Relaxed structures: amorphous SiO2/HfO2 with an oxide layer of 50% Gd and 50% Sn

Each slab has the added oxide between SiO2 below and HfO2 above. Learned potentials melted, quenched and relaxed it. DFT then relaxed only its middle, for up to 12 steps.

A slab (Gd4Hf24O110Si24Sn4), relaxed in r2SCAN:
166
Lattice="10.5 0 0 0 10.5 0 0 0 30" pbc="T T F"
O 9.98 6.447 5.416
O 8.835 9.25 5.437
O 8.344 1.584 5.843
O 1.002 4.284 5.762
Si 9.176 7.733 6.054
O 4.013 0.08 6.218
O 3.7 4.014 6.179
O 8.813 4.104 6.157
O 7.734 7.048 6.247
O 5.351 8.254 6.21
O 2.123 1.965 6.283
Si 10.143 5.045 6.256
Si 8.335 0.041 6.366
O 6.27 3.27 6.428
Si 2.203 3.553 6.588
O 1.362 9.98 6.641
Si 7.845 2.907 6.679
O 6.756 10.362 6.705
O 5.545 5.747 6.798
Si 5.262 9.753 6.834
Si 2.582 0.539 6.87
Si 6.294 7.138 6.928
Si 5.084 4.227 6.996
O 10.095 8.07 7.351
O 9.394 0.018 7.621
Si 0.196 9.522 7.707
O 10.331 5.324 7.859
O 1.98 3.914 8.176
O 7.871 2.614 8.294
O 4.989 9.603 8.421
O 2.798 0.661 8.469
O 6.611 7.559 8.475
O 4.756 4.007 8.565
Si 0.583 4.335 8.905
O 10.26 2.956 9.078
O 0.914 9.46 9.155
Si 6.082 8.808 9.369
Si 8.769 2.679 9.633
O 7.354 9.707 9.742
Si 3.28 0.55 9.969
Si 5.001 4.695 9.994
O 6.382 5.481 10.057
O 4.884 0.948 10.249
O 8.799 6.587 10.218
O 0.8 5.049 10.347
O 8.682 1.349 10.499
O 3.842 5.72 10.468
Gd 10.374 8.015 10.486
O 8.369 3.936 10.557
O 5.326 8.331 10.717
Si 7.831 5.459 10.76
O 3.065 9.672 10.824
O 2.807 1.839 10.938
Si 8.12 10.421 10.993
O 5.032 3.518 11.091
Si 4.395 2.091 11.338
O 9.283 9.469 11.511
Si 4.128 8.806 11.695
Si 0.811 5.098 11.972
O 7.021 0.208 12.144
Si 3.593 5.947 12.062
O 3.288 7.531 12.242
O 7.614 5.656 12.402
O 0.176 6.602 12.372
O 2.325 5.045 12.473
O 4.836 1.642 12.817
O 10.331 4.154 12.863
O 4.822 5.494 12.972
O 4.769 9.557 12.996
Si 5.764 0.354 13.098
Sn 9.189 5.662 13.497
Si 4.972 5.095 14.542
O 6.372 0.577 14.584
O 5.43 3.603 14.848
O 3.44 5.333 15.142
O 6.135 6.094 15.099
O 8.547 9.251 15.099
O 9.586 6.015 15.355
Si 7.273 10.101 15.581
O 6.097 9.015 16.028
Gd 5.995 2.411 16.492
Gd 10.091 8.499 16.473
O 2.041 9.497 16.489
O 7.643 0.783 16.662
Hf 6.563 7.128 16.693
O 1.31 3.107 16.772
Sn 2.736 4.524 16.784
Hf 3.972 9.336 16.806
O 4.635 0.767 16.994
Sn 9.857 4.482 16.977
O 1.075 5.787 17.123
O 4.652 7.408 17.276
O 8.016 5.257 17.411
O 8.274 7.806 17.462
O 4.582 4.545 17.589
O 9.892 10.241 17.766
O 9.202 2.841 18.025
Gd 1.454 0.624 18.216
Hf 8.415 0.819 18.599
O 3.521 9.818 18.678
O 6.446 2.213 18.785
O 6.48 10.019 18.809
O 10.235 7.658 18.916
O 3.155 1.995 18.992
Hf 4.529 6.152 19.034
O 6.466 6.927 18.992
O 2.902 7.384 19.005
Hf 8.459 6.39 19.105
Hf 4.91 0.808 19.191
O 2.622 4.892 19.216
O 10.229 5.003 19.169
Sn 1.248 6.338 19.169
O 10.196 1.31 19.61
Hf 9.866 3.157 20.221
O 8.023 4.701 20.216
O 1.381 9.882 20.209
O 4.931 4.635 20.345
O 8.4 9.934 20.269
Hf 3.205 3.351 20.405
Hf 6.561 8.752 20.357
Hf 6.56 3.432 20.475
Hf 3.147 8.803 20.455
Hf 10.115 8.989 20.486
O 4.762 7.41 20.824
O 4.855 9.947 20.768
O 4.843 2.114 20.915
O 8.187 2.183 20.911
O 1.28 2.871 20.868
O 8.322 7.498 20.869
O 1.269 7.375 20.966
O 3.039 3.386 22.538
O 6.543 3.39 22.54
O 10.04 3.387 22.534
O 3.054 8.64 22.545
O 6.55 8.641 22.55
O 10.045 8.636 22.547
O 3.045 0.864 22.735
O 6.545 0.867 22.741
O 10.045 0.863 22.729
O 3.045 6.116 22.732
O 6.545 6.117 22.74
O 10.045 6.116 22.733
Hf 1.294 1.981 23.019
Hf 4.794 1.982 23.026
Hf 8.296 1.982 23.022
Hf 1.296 7.232 23.027
Hf 4.797 7.233 23.032
Hf 8.297 7.236 23.032
Hf 3.041 4.646 24.119
Hf 6.543 4.647 24.124
Hf 10.043 4.645 24.117
Hf 3.046 9.898 24.127
Hf 6.547 9.899 24.131
Hf 10.047 9.9 24.125
O 1.292 3.357 24.488
O 4.792 3.356 24.493
O 8.294 3.358 24.491
O 1.294 5.796 24.548
O 1.299 8.607 24.496
O 4.797 8.609 24.501
O 8.297 8.608 24.504
O 1.293 0.549 24.55
O 4.793 0.549 24.555
O 8.3 0.55 24.552
O 4.791 5.796 24.555
O 8.296 5.797 24.552

A slab (Gd4Hf24O110Si24Sn4), relaxed in r2SCAN:
166
Lattice="10.5 0 0 0 10.5 0 0 0 29" pbc="T T F"
O 6.786 10.088 5.155
O 4.285 0.281 5.348
O 1.712 0.873 5.283
O 9.535 0.22 5.36
O 4.627 8.132 5.414
O 7.779 2.079 5.714
O 3.583 2.873 5.707
O 4.343 5.45 5.662
O 2.183 6.984 5.729
Si 5.308 9.598 5.765
Si 8.001 0.454 5.893
Si 3.167 1.306 5.916
O 9.868 6.897 6.039
Si 0.483 0.132 6.095
Si 3.774 6.914 6.126
O 8.024 4.979 6.306
O 0.832 9.074 6.368
Si 4.42 4.039 6.489
Si 0.841 7.464 6.517
Si 7.532 3.424 6.638
O 5.934 3.531 6.696
Si 8.569 6.41 6.928
O 7.524 7.674 7.17
O 5.565 9.463 7.362
O 7.997 10.326 7.422
O 0.487 0.898 7.541
O 3.092 1.121 7.521
O 3.866 6.94 7.77
Si 7.041 9.083 7.924
O 8.294 2.97 7.989
O 3.903 4.361 8.004
O 1.005 6.893 8.041
O 9.058 6.115 8.439
Si 1.804 0.98 8.486
Si 3.947 5.738 8.877
O 1.698 2.504 9.154
Si 10.367 6.73 9.199
O 6.801 8.836 9.495
O 2.155 10.357 9.542
Si 8.008 2.684 9.602
O 5.374 6.053 9.559
O 10.133 8.227 9.803
O 2.798 5.169 9.91
O 8.323 1.114 9.956
O 6.449 2.989 9.99
Si 2.474 3.527 10.157
O 3.914 2.832 10.447
O 0.327 5.862 10.48
O 8.839 3.547 10.707
O 4.438 9.547 10.741
Si 5.957 8.962 10.883
Si 2.861 9.96 10.948
Si 6.003 6.001 11.054
Si 5.321 3.159 11.15
O 7.581 5.724 11.155
Si 0.176 8.728 11.261
Si 8.422 0.376 11.398
O 1.81 8.789 11.374
O 1.606 3.446 11.515
O 9.816 10.062 11.533
O 5.785 7.519 11.627
O 5.266 4.705 11.717
O 7.026 9.932 11.7
Si 8.369 4.515 11.946
O 2.695 0.617 12.045
Si 0.319 6.065 12.113
O 5.478 2.034 12.329
O 10.383 7.601 12.392
O 8.277 1.374 12.642
O 9.645 5.14 12.683
O 1.657 5.578 12.914
Si 1.811 3.93 13.043
O 7.451 3.968 13.148
Sn 3.848 1.437 13.37
O 3.259 3.411 13.606
Sn 6.831 0.626 13.784
O 0.662 3.26 13.939
O 5.011 10.3 13.869
O 8.011 10.013 14.843
O 6.129 2.035 15.11
Sn 7.148 3.76 15.087
O 3.347 1.314 15.285
O 5.282 4.769 15.442
O 8.897 2.515 15.59
Sn 0.24 3.297 15.85
Gd 3.835 3.261 16.082
Gd 9.425 0.301 16.155
Gd 4.409 6.683 16.199
Gd 4.253 9.982 16.155
O 1.814 4.538 16.285
O 0.897 1.472 16.387
O 2.795 8.343 16.439
O 5.796 8.349 16.354
O 7.8 4.961 16.458
O 5.452 2.968 17.913
O 0.343 9.941 17.921
O 0.195 3.362 17.978
O 5.66 6.489 18.041
O 5.55 10.335 18.042
O 8.126 10.3 17.977
O 3.11 6.337 18.061
O 0.535 6.693 18.077
O 2.914 10.344 18.095
O 2.803 3.033 18.168
O 8.124 6.809 18.23
Hf 1.699 8.373 18.201
Hf 6.722 8.358 18.176
Hf 1.511 1.339 18.319
O 7.99 3.044 18.319
Hf 7.029 4.946 18.297
Hf 1.569 4.936 18.392
Hf 6.76 1.435 18.589
Hf 9.563 6.72 19.637
O 5.333 8.373 19.65
Hf 9.446 10.05 19.633
O 0.038 1.382 19.664
Hf 4.21 3.115 19.656
Hf 9.462 3.196 19.656
Hf 4.319 6.512 19.664
Hf 4.201 10.174 19.668
O 5.406 4.779 19.795
O 0.13 4.926 19.878
O 0.133 8.419 19.877
O 2.844 8.382 19.932
O 5.357 1.413 20.014
O 8.136 4.929 20.045
O 8.062 1.304 20.143
O 2.809 1.364 20.112
O 2.849 4.854 20.089
O 8.054 8.535 20.052
O 3.982 3.141 21.743
O 9.233 3.137 21.739
O 3.983 6.64 21.741
O 9.232 6.636 21.74
O 3.982 10.138 21.742
O 9.231 10.136 21.74
O 1.454 3.137 21.938
O 6.705 3.136 21.937
O 1.454 6.639 21.937
O 6.703 6.636 21.935
O 1.454 10.139 21.937
O 6.703 10.137 21.935
Hf 2.566 1.388 22.226
Hf 7.816 1.387 22.222
Hf 2.567 4.89 22.226
Hf 7.817 4.887 22.222
Hf 2.568 8.389 22.225
Hf 7.816 8.387 22.222
Hf 5.231 3.137 23.327
Hf 10.479 3.136 23.326
Hf 5.23 6.636 23.326
Hf 10.479 6.636 23.325
Hf 5.231 10.136 23.327
Hf 10.481 10.136 23.326
O 1.125 1.386 23.75
O 3.933 1.39 23.7
O 6.375 1.387 23.748
O 9.182 1.39 23.697
O 1.124 4.887 23.748
O 3.933 4.893 23.701
O 6.375 4.886 23.748
O 9.183 4.888 23.698
O 1.125 8.387 23.75
O 3.933 8.39 23.701
O 6.376 8.386 23.745
O 9.183 8.388 23.697

A slab (Gd4Hf24O110Si24Sn4), relaxed in r2SCAN:
166
Lattice="10.5 0 0 0 10.5 0 0 0 29" pbc="T T F"
O 10.209 9.089 5.22
O 7.659 10.104 5.21
O 9.969 1.146 5.308
O 5.818 1.536 5.325
O 5.078 9.391 5.285
O 4.571 6.675 5.401
O 2.568 8.235 5.42
O 1.618 2.688 5.571
Si 9.177 10.267 5.741
Si 6.171 0 5.786
O 4.926 4.071 5.772
O 2.42 5.132 5.812
Si 4.148 8.184 5.875
Si 1.2 8.951 5.934
O 1.77 10.483 5.946
O 7.561 3.459 5.96
Si 0.911 1.338 6.077
Si 6.017 2.934 6.164
Si 4.015 5.354 6.189
Si 1.333 4.062 6.405
O 10.188 4.301 6.412
Si 8.727 3.839 7.049
O 0.701 8.116 7.239
O 6.209 0.022 7.416
O 9.097 10.41 7.381
O 4.386 8.223 7.497
O 0.667 1.459 7.676
O 5.759 2.565 7.735
O 4.184 5.686 7.798
O 1.819 3.884 7.927
O 8.077 5.046 7.91
O 8.884 2.545 8.022
Si 9.695 1.157 8.267
Si 5.887 1.155 8.526
Si 4.749 7.035 8.558
O 6.361 6.863 8.768
Si 0.97 7.788 8.773
O 1.737 6.355 8.896
Si 7.091 5.472 9.142
O 4.53 0.236 9.225
Si 1.799 4.789 9.272
O 2.12 9.013 9.255
O 6.919 1.394 9.718
O 10.202 7.867 9.704
O 9.491 0.889 9.85
O 5.9 4.527 9.771
O 4.298 7.851 9.881
Si 3.628 9.411 9.873
O 0.353 4.464 9.992
O 3.135 4.462 10.146
O 8.271 5.712 10.268
Si 8.237 1.636 10.627
O 8.627 3.216 10.722
Si 9.428 4.579 10.736
Si 4.628 4.441 10.83
Gd 9.198 7.584 11.517
O 3.571 9.736 11.5
O 4.799 3.167 11.793
O 4.797 5.703 11.801
O 7.728 9.01 11.766
O 7.963 1.164 12.115
O 9.719 5.335 12.141
O 5.303 7.876 12.969
Si 4.308 2.603 13.24
Si 4.691 6.453 13.21
Sn 4.698 9.675 13.173
O 2.715 2.486 13.331
Hf 8.196 10.1 13.256
O 4.974 1.13 13.36
O 9.881 8.753 13.355
O 3.079 6.471 13.609
O 8.991 3.068 13.664
O 9.981 0.651 13.995
Sn 9.255 4.933 14.043
O 0.816 4.952 14.3
O 8.816 6.781 14.348
O 6.553 9.966 14.338
O 5.574 5.812 14.403
Gd 1.925 0.891 14.552
O 5.099 3.211 14.604
Si 1.929 6.132 14.656
Si 9.451 1.961 14.758
Si 9.915 7.934 14.756
O 3.549 9.661 14.855
O 0.981 7.418 14.991
O 0.338 2.358 15.586
Gd 5.563 1.028 15.689
O 8.216 1.582 15.732
O 2.573 5.314 15.938
O 3.238 1.754 15.999
O 9.147 4.523 16.005
Sn 5.294 4.708 15.989
O 9.365 8.723 16.045
Sn 0.689 4.201 16.265
Gd 3.465 8.747 17.096
O 4.763 6.475 17.195
O 6.765 4.581 17.303
O 6.277 2.208 17.465
O 4.286 3.692 17.503
O 7.041 10.288 17.545
O 4.496 0.18 17.572
O 0.15 5.654 17.582
O 1.905 10.443 17.634
Hf 8.157 1.64 17.774
O 1.78 3.499 17.794
O 7.657 7.039 17.837
Hf 3.075 1.697 17.931
O 2.244 7.087 17.939
Hf 8.462 8.904 17.863
Hf 8.572 5.219 18.012
Hf 3.214 5.351 18.103
O 9.507 0.256 18.308
O 9.352 3.193 18.29
O 4.826 8.575 18.933
O 10.034 8.445 18.98
Hf 5.778 3.443 19.096
Hf 5.963 6.903 19.12
Hf 0.737 10.249 19.232
Hf 5.758 10.47 19.178
Hf 0.735 6.915 19.27
Hf 0.467 3.701 19.393
O 4.504 1.833 19.451
O 4.689 5.289 19.478
O 1.562 1.701 19.601
O 7.221 1.689 19.676
O 7.225 5.083 19.667
O 1.953 5.16 19.735
O 7.236 8.805 19.676
O 9.823 5.343 19.759
O 1.907 8.714 19.784
O 0.772 3.449 21.34
O 6.023 3.451 21.344
O 6.026 6.949 21.343
O 0.777 6.952 21.342
O 0.775 10.453 21.343
O 6.026 10.452 21.344
O 8.551 3.449 21.539
O 3.301 3.451 21.542
O 3.304 6.949 21.54
O 8.554 6.95 21.537
O 3.304 10.451 21.54
O 8.552 10.45 21.547
Hf 2.19 1.699 21.825
Hf 7.44 1.7 21.829
Hf 2.19 5.2 21.827
Hf 7.439 5.2 21.826
Hf 2.192 8.7 21.826
Hf 7.441 8.7 21.828
Hf 4.775 3.45 22.931
Hf 10.027 3.449 22.927
Hf 4.778 6.948 22.93
Hf 10.026 6.949 22.928
Hf 10.03 10.449 22.931
Hf 4.777 10.45 22.929
O 0.825 1.701 23.299
O 6.074 1.702 23.302
O 0.822 5.199 23.297
O 6.073 5.199 23.3
O 0.824 8.701 23.299
O 6.074 8.698 23.3
O 3.632 1.7 23.353
O 8.884 1.702 23.355
O 3.631 5.2 23.355
O 8.882 5.2 23.35
O 3.634 8.701 23.352
O 8.883 8.697 23.354

A slab (Gd4Hf24O110Si24Sn4), relaxed in r2SCAN:
166
Lattice="10.5 0 0 0 10.5 0 0 0 30" pbc="T T F"
O 7.376 3.233 5.484
O 6.539 0.26 5.893
Si 7.037 1.801 6.27
O 9.09 5.178 6.385
O 6.461 5.6 6.439
Si 7.638 4.477 6.525
O 8.537 1.467 6.797
O 4.227 7.091 6.898
O 10.352 9.984 6.854
O 5.668 2.308 7.009
O 6.605 8.215 6.957
O 0.634 2.072 7.078
O 10.481 7.232 7.113
Si 6.073 9.755 7.109
O 4.453 9.65 7.246
Si 5.798 6.813 7.268
Si 9.944 0.983 7.384
O 2.06 8.692 7.38
O 3.15 3.108 7.475
O 0.946 4.693 7.486
Si 10.15 5.696 7.51
Si 0.469 8.68 7.63
Si 3.575 8.362 7.716
Si 1.544 3.213 7.816
O 7.687 3.846 8.023
Si 4.573 2.698 8.135
O 6.627 10.364 8.525
O 5.784 6.479 8.875
O 9.738 0.863 8.985
O 5.279 3.87 9.05
O 9.519 5.755 9.003
O 4.537 1.378 9.091
O 0.088 8.867 9.212
O 3.736 7.984 9.305
O 1.504 2.949 9.403
Si 6.876 3.673 9.408
Si 5.978 0.838 9.657
O 7.004 2.1 9.83
Si 10.255 10.257 10.02
Si 4.799 7.016 10.059
O 7.538 4.661 10.474
Si 8.828 5.674 10.454
O 1.065 0.467 10.694
Si 1.749 2.03 10.768
O 8.252 7.15 10.787
O 3.928 5.921 10.88
O 5.743 7.842 11.108
O 9.069 10.029 11.077
O 5.719 0.283 11.172
O 3.199 1.646 11.238
O 9.816 5.177 11.606
Si 7.113 7.467 11.889
O 2.947 8.078 12.039
O 1.046 2.767 12.063
Si 3.08 6.504 12.185
Gd 3.281 10.189 12.226
O 1.632 5.822 12.402
O 5.817 2.747 12.508
Si 6.017 1.183 12.582
Si 8.551 10.054 12.595
O 7.683 8.687 12.845
Si 0.114 5.635 12.949
O 7.561 0.767 12.965
O 6.952 6.289 12.957
O 4.018 6.013 13.45
O 9.845 10.017 13.55
O 4.888 0.555 13.591
Si 1.148 2.926 13.659
Gd 5.989 4.486 13.734
O 1.94 0.509 13.812
O 9.886 6.762 13.789
O 8.018 3.736 14.015
O 0.263 4.303 13.981
Si 0.47 0.271 14.447
O 10.497 1.897 14.407
O 2.435 3.07 14.625
Gd 7.973 7.188 14.886
O 5.558 8.035 14.888
O 2.578 8.615 14.981
Sn 3.724 6.975 15.196
Sn 9.204 3.285 15.397
Gd 3.875 1.288 15.467
O 6.892 5.411 15.809
O 1.832 6.223 15.822
O 0.43 10.152 15.912
O 4.1 4.973 15.968
O 5.621 2.613 16.216
Sn 1.034 8.186 16.216
Si 5.626 8.675 16.413
O 9.654 7.597 16.512
O 5.533 10.314 16.489
Hf 2.079 4.335 16.576
O 0.177 3.413 16.78
O 8.396 2.195 16.855
O 7.119 8.214 16.883
O 4.362 7.772 17.021
Hf 5.705 4.539 17.089
O 3.003 2.587 17.214
Sn 6.531 1.471 17.726
O 1.837 8.358 18.026
Hf 8.499 7.601 18.254
Hf 9.954 1.865 18.36
O 2.049 5.286 18.368
O 1.169 0.532 18.496
O 8.188 0.505 18.546
O 8.306 5.691 18.506
O 4.81 5.556 18.583
O 4.782 0.899 18.749
O 6.144 3.32 18.773
Hf 3.301 7.156 18.917
Hf 2.773 1.705 19.023
O 1.028 2.87 19.307
O 4.787 8.339 19.414
O 9.892 8.629 19.35
O 8.91 2.9 19.594
O 7.38 8.366 19.689
Hf 1.156 9.451 19.88
O 3.35 3.17 20.234
Hf 4.968 4.419 20.213
Hf 1.606 4.523 20.216
Hf 8.476 4.665 20.177
Hf 8.396 9.912 20.275
Hf 4.907 9.992 20.27
O 2.343 8.01 20.4
O 3.03 0.274 20.576
O 10.196 0.327 20.702
O 10.288 5.405 20.663
O 3.306 5.653 20.685
O 6.656 0.371 20.78
O 6.667 5.341 20.789
O 1.43 4.383 22.367
O 4.924 4.384 22.366
O 8.427 4.388 22.361
O 1.424 9.634 22.364
O 4.933 9.636 22.362
O 8.423 9.636 22.364
O 8.427 1.664 22.548
O 1.426 1.659 22.564
O 4.929 1.659 22.557
O 1.429 6.909 22.559
O 4.927 6.911 22.555
O 8.426 6.912 22.557
Hf 3.176 0.547 22.847
Hf 6.679 0.544 22.846
Hf 10.174 0.546 22.847
Hf 6.676 5.796 22.846
Hf 10.176 5.798 22.847
Hf 3.177 5.794 22.851
Hf 4.928 3.129 23.948
Hf 8.427 3.131 23.943
Hf 1.427 8.38 23.947
Hf 4.928 8.38 23.946
Hf 8.426 8.381 23.948
Hf 1.427 3.132 23.951
O 3.176 4.422 24.325
O 6.675 4.421 24.317
O 10.175 4.424 24.318
O 3.177 9.674 24.316
O 6.676 9.673 24.322
O 10.171 9.674 24.319
O 3.178 1.981 24.374
O 6.681 1.979 24.371
O 10.172 1.983 24.374
O 3.178 7.233 24.375
O 6.675 7.23 24.374
O 10.176 7.232 24.373

A slab (Gd4Hf24O110Si24Sn4), relaxed in r2SCAN:
166
Lattice="10.5 0 0 0 10.5 0 0 0 29" pbc="T T F"
O 6.931 1.698 5.027
O 6.355 4.455 5.256
O 7.755 9.486 5.251
O 8.863 3.273 5.375
O 6.727 7.056 5.526
O 9.401 7.14 5.614
Si 7.271 3.165 5.67
Si 6.895 0.259 5.828
O 5.298 10.439 5.83
O 0.881 2.665 5.864
O 4.234 6.1 5.941
Si 8.002 7.991 5.912
Si 5.842 5.8 6.071
O 1.516 6.285 6.079
O 3.029 1.208 6.448
Si 10.006 3.238 6.513
O 3.01 3.944 6.471
Si 10.464 6.344 6.62
Si 2.876 5.554 6.664
Si 2.219 2.569 6.782
Si 4.367 0.51 7.034
O 10.113 4.796 6.959
O 7.133 3.147 7.283
O 7.339 0.576 7.387
O 8.03 8.326 7.497
O 6.109 5.636 7.659
O 9.803 2.257 7.831
O 5.075 1.674 7.936
O 10.271 7.116 8.044
O 4.183 9.731 7.996
Si 6.678 1.872 8.154
O 2.779 5.827 8.264
O 1.797 2.549 8.362
Si 8.895 7.682 8.702
Si 0.346 2.925 8.999
Si 6.279 6.166 9.162
O 0.612 4.527 9.328
O 5.231 7.432 9.267
Si 4.344 8.823 9.325
O 7.834 6.653 9.418
Si 2.114 5.141 9.598
O 6.952 2.334 9.693
O 2.809 8.505 9.786
O 9.454 8.713 9.791
O 6.006 4.874 10.114
O 3.044 4.003 10.203
O 10.409 2.342 10.409
O 5.054 9.653 10.547
Si 6.2 3.364 10.745
O 2.049 6.221 10.786
O 0.628 10.45 10.822
Si 10.256 9.149 11.12
O 4.845 2.607 11.176
Si 2.411 7.735 11.158
Si 0.755 1.427 11.444
O 2.32 1.786 11.418
Si 3.327 3.071 11.496
O 0.911 8.149 11.756
O 7.011 3.573 12.139
O 3.745 7.959 12.117
Si 5.059 9.065 12.065
O 9.102 9.444 12.188
O 6.59 8.501 12.364
O 0.011 1.571 12.847
O 3.128 3.741 12.916
Si 7.899 9.017 13.203
O 4.68 10.066 13.254
Si 6.752 4.201 13.62
Sn 9.752 5.947 13.566
O 5.744 5.442 13.732
O 8.256 4.782 14.034
O 8.714 7.726 13.983
O 7.718 10.25 14.214
O 0.302 4.478 14.301
Sn 9.834 1.149 14.59
O 6.386 3.134 14.795
Sn 4.012 8.961 14.79
Gd 2.36 3.518 14.877
O 0.281 7.084 14.942
O 2.234 9.779 14.889
O 3.271 7.017 15.215
O 5.726 8.041 15.159
O 10.084 9.831 15.221
O 1.014 1.793 15.53
Hf 5.319 6.129 15.555
Si 9.76 8.279 15.568
O 3.772 1.886 15.749
O 8.607 1.975 15.838
O 4.133 4.511 15.996
Gd 9.147 4.175 16.287
Hf 2.4 0.541 16.401
Hf 5.303 2.917 16.441
O 7.054 5.456 16.395
Hf 1.742 6.806 16.418
O 8.343 8.253 16.367
Gd 7.496 10.4 16.551
O 4.131 9.748 16.683
O 1.319 4.878 16.765
O 0.319 8.203 16.97
O 6.038 1.252 17.488
O 9.298 5.91 17.698
Sn 7.42 7.077 17.744
O 5.304 6.739 17.796
O 2.674 7.521 17.989
O 2.418 2.146 18.057
O 6.486 8.953 18.132
O 1.852 10.148 18.139
O 9.126 0.251 18.222
O 9.945 3.132 18.172
O 5.602 3.491 18.426
Hf 4.539 8.752 18.366
Hf 1.416 3.825 18.571
Hf 10.481 9.307 18.727
O 3.098 4.938 19.136
O 8.842 8.125 19.131
O 4.286 0.013 19.44
Hf 5.704 1.708 19.445
Hf 9.523 1.692 19.553
Gd 5.33 5.325 19.62
O 7.447 5.955 19.577
Hf 9.447 6.31 19.648
Hf 2.416 0.972 19.705
O 0.677 5.31 19.731
Hf 2.308 6.635 19.749
O 0.45 0.19 20.071
O 7.616 2.236 20.103
O 0.633 7.825 20.12
O 4.021 2.442 20.248
O 0.862 2.6 20.184
O 4.085 7.604 20.16
O 2.362 1.278 21.804
O 5.864 1.278 21.803
O 9.36 1.272 21.801
O 2.356 6.527 21.802
O 5.862 6.529 21.799
O 9.365 6.522 21.8
O 2.362 3.803 21.992
O 5.862 3.804 21.99
O 9.362 3.798 21.996
O 9.363 9.049 21.992
O 2.362 9.053 21.993
O 5.861 9.055 21.991
Hf 0.612 2.684 22.285
Hf 4.112 2.688 22.285
Hf 7.611 2.685 22.286
Hf 0.611 7.933 22.286
Hf 4.11 7.939 22.282
Hf 7.611 7.936 22.28
Hf 2.362 0.02 23.385
Hf 5.863 0.021 23.384
Hf 9.362 0.018 23.384
Hf 2.361 5.271 23.384
Hf 5.862 5.272 23.381
Hf 9.362 5.27 23.384
O 0.61 1.31 23.756
O 4.112 1.312 23.755
O 7.612 1.312 23.76
O 0.613 4.119 23.811
O 4.112 4.122 23.81
O 7.609 4.122 23.811
O 0.609 6.56 23.761
O 4.11 6.563 23.752
O 7.611 6.563 23.752
O 0.612 9.369 23.812
O 4.113 9.37 23.812
O 7.611 9.37 23.807
